Relaxed surfaces of TaMo3 (Fm-3m)

Miller indices refer to the conventional cell with roughly a = 6.4 Å. A slab's termination, or an adsorbate's site, needn't be the most stable one. Unless it was free, the lattice is the bulk crystal's, which may come from another functional.

A (110) slab (21 Mo and 7 Ta atoms), relaxed in r2SCAN:
28
Lattice="4.5009 0 0 0 6.3652 0 0 0 28.4027" pbc="T T F"
Ta 0 0 7.476
Mo 2.25 1.602 7.506
Mo 2.25 4.763 7.506
Mo 0 3.183 7.6
Mo 2.25 0 9.678
Mo 0 1.581 9.69
Ta 2.25 3.183 9.712
Mo 0 4.785 9.69
Ta 0 0 11.949
Mo 2.25 1.592 11.946
Mo 2.25 4.774 11.946
Mo 0 3.183 11.958
Mo 2.25 0 14.201
Mo 0 1.591 14.201
Ta 2.25 3.183 14.201
Mo 0 4.775 14.201
Mo 0 3.183 16.445
Ta 0 0 16.454
Mo 2.25 1.592 16.457
Mo 2.25 4.774 16.457
Mo 2.25 0 18.724
Mo 0 1.581 18.713
Ta 2.25 3.183 18.691
Mo 0 4.785 18.713
Mo 0 3.183 20.803
Ta 0 0 20.926
Mo 2.25 1.602 20.897
Mo 2.25 4.763 20.897

A (111) slab (12 Mo and 4 Ta atoms), relaxed in r2SCAN with the first 6 atoms held:
16
Lattice="4.5009 0 0 -2.2505 3.8979 0 0 0 28.6812" pbc="T T F"
Ta 0 2.599 12.044
Mo 2.25 1.299 12.962
Mo 0 0 13.881
Mo 0 2.599 14.8
Ta 2.25 1.299 15.719
Mo 0 0 16.637
Mo 2.25 1.299 7.713
Ta 0 0 8.44
Mo 0 2.599 9.214
Mo 2.25 1.299 10.183
Mo 0 0 11.096
Mo 0 2.599 17.584
Mo 2.25 1.299 18.487
Ta 0 0 19.475
Mo 0 2.599 20.262
Mo 2.25 1.299 20.941

A (331) slab (42 Mo and 14 Ta atoms), relaxed in r2SCAN:
56
Lattice="4.5009 0 0 0 19.619 0 0 0 25.122" pbc="T T F"
Mo 0 2.934 7.715
Mo 2.25 1.489 7.945
Mo 0 11.209 8.065
Ta 0 19.545 8.243
Ta 2.25 9.73 8.298
Mo 0 8.202 8.647
Mo 2.25 18.033 8.617
Mo 2.25 6.705 9.036
Mo 0 16.521 9.078
Mo 0 5.165 9.263
Mo 2.25 15.01 9.324
Ta 2.25 3.651 9.564
Ta 0 13.434 9.634
Mo 0 2.053 9.992
Mo 2.25 11.887 9.959
Mo 2.25 0.518 10.359
Mo 0 10.33 10.369
Mo 2.25 8.787 10.744
Mo 0 18.598 10.747
Ta 0 7.229 11.114
Ta 2.25 17.054 11.131
Mo 2.25 5.681 11.443
Mo 0 15.485 11.463
Mo 0 4.132 11.789
Mo 2.25 13.958 11.77
Mo 2.25 2.588 12.161
Mo 0 12.405 12.159
Ta 0 1.033 12.561
Ta 2.25 10.842 12.561
Mo 0 9.279 12.963
Mo 2.25 19.096 12.961
Mo 0 17.552 13.333
Mo 2.25 7.727 13.352
Mo 0 6.199 13.659
Mo 2.25 16.003 13.679
Ta 2.25 4.63 13.991
Ta 0 14.455 14.008
Mo 0 3.086 14.375
Mo 2.25 12.897 14.378
Mo 2.25 1.548 14.763
Mo 0 11.354 14.753
Mo 0 0.012 15.13
Mo 2.25 9.797 15.163
Ta 0 8.25 15.488
Ta 2.25 18.033 15.558
Mo 2.25 6.675 15.798
Mo 0 16.519 15.859
Mo 0 5.163 16.044
Mo 2.25 14.979 16.086
Mo 2.25 3.651 16.505
Mo 0 13.482 16.475
Ta 2.25 11.954 16.824
Ta 0 2.139 16.879
Mo 0 10.475 17.057
Mo 2.25 0.576 17.177
Mo 0 18.75 17.407

A (211) slab (24 Mo and 8 Ta atoms), relaxed in r2SCAN:
32
Lattice="4.5009 0 0 0 11.0249 0 0 0 23.9951" pbc="T T F"
Ta 0 0.105 7.58
Mo 0 2.77 7.617
Mo 0 8.35 7.618
Mo 0 5.577 7.704
Mo 2.25 4.596 8.737
Ta 2.25 7.367 8.726
Mo 2.25 10.141 8.74
Mo 2.25 1.839 8.769
Mo 0 6.41 10.04
Mo 0 9.165 10.019
Mo 0 0.878 10.053
Ta 0 3.636 10.054
Mo 2.25 2.748 11.341
Mo 2.25 5.507 11.325
Mo 2.25 8.256 11.314
Ta 2.25 11.005 11.337
Mo 0 1.843 12.671
Mo 0 4.602 12.654
Ta 0 7.369 12.659
Mo 0 10.119 12.681
Ta 2.25 3.713 13.941
Mo 2.25 6.472 13.942
Mo 2.25 0.94 13.955
Mo 2.25 9.21 13.976
Mo 0 5.511 15.226
Mo 0 2.754 15.258
Mo 0 8.234 15.255
Ta 0 11.008 15.269
Mo 2.25 1.773 16.291
Mo 2.25 4.58 16.378
Ta 2.25 7.245 16.415
Mo 2.25 10.025 16.377
